Relaxed structures from a DFT study of a free-standing 0.66 nm thick (111) film of Rh (Fm-3m); 3 atomic layers, with 8 O atoms/nm² adsorbed in an ordered layer on the top face

They can include metastable forms, forms that only their symmetry keeps from distorting, and reference structures, such as a clean host or a free molecule. Many lattices were held, and may come from another functional.

A film (1 O and 6 Rh atoms), relaxed in PBEsol:
7
Lattice="4.0353 2.3298 0 -1.3451 2.3298 0 0 0 19.4" pbc="T T F"
Rh 0.018 1.57 7.535
Rh 2.72 1.579 7.52
Rh 2.699 3.118 9.613
Rh 1.352 0.785 9.675
Rh 4.019 2.322 11.811
Rh 1.301 2.305 11.891
O 2.719 1.571 13.073

A film (1 O and 6 Rh atoms), relaxed in r2SCAN:
7
Lattice="4.0353 2.3298 0 -1.3451 2.3298 0 0 0 19.4" pbc="T T F"
Rh 0.17 1.583 7.553
Rh 1.504 3.906 7.58
Rh 0.134 3.115 9.665
Rh 2.827 3.117 9.758
Rh 1.45 2.321 11.895
Rh -1.275 2.302 11.996
O 0.153 1.573 13.171

A film (1 O and 6 Rh atoms, net moment 3.2 μB), relaxed in r2SCAN:
7
Lattice="4.0353 2.3298 0 -1.3451 2.3298 0 0 0 19.4" pbc="T T F"
Rh 0.153 1.572 7.547
Rh 1.495 3.901 7.552
Rh 0.152 3.125 9.689
Rh 2.838 3.123 9.741
Rh 1.467 2.331 11.929
Rh -1.287 2.295 11.999
O 0.146 1.568 13.163

A film (1 O and 6 Rh atoms), relaxed in PBEsol:
7
Lattice="4.0353 2.3298 0 -1.3451 2.3298 0 0 0 19.4" pbc="T T F"
Rh -0.022 1.491 7.549
Rh 1.34 3.831 7.565
Rh -0.002 3.056 9.63
Rh 2.678 3.05 9.714
Rh 2.711 4.622 11.824
Rh 1.416 2.321 11.925
O -0.023 3.044 13.07

A film (1 O and 6 Rh atoms), relaxed in r2SCAN:
7
Lattice="4.0353 2.3298 0 -1.3451 2.3298 0 0 0 19.4" pbc="T T F"
Rh -0.026 1.489 7.507
Rh 1.332 3.826 7.536
Rh -0.009 3.052 9.615
Rh 2.667 3.044 9.716
Rh -1.312 2.299 11.835
Rh 1.426 2.327 11.961
O -0.015 3.049 13.106

A film (1 O and 6 Rh atoms, net moment 2 μB), relaxed in r2SCAN:
7
Lattice="4.0353 2.3298 0 -1.3451 2.3298 0 0 0 19.4" pbc="T T F"
Rh -0.01 1.498 7.506
Rh 1.342 3.832 7.53
Rh -0.008 3.052 9.628
Rh 2.672 3.047 9.706
Rh 2.707 4.62 11.846
Rh 1.417 2.322 11.956
O -0.02 3.045 13.104
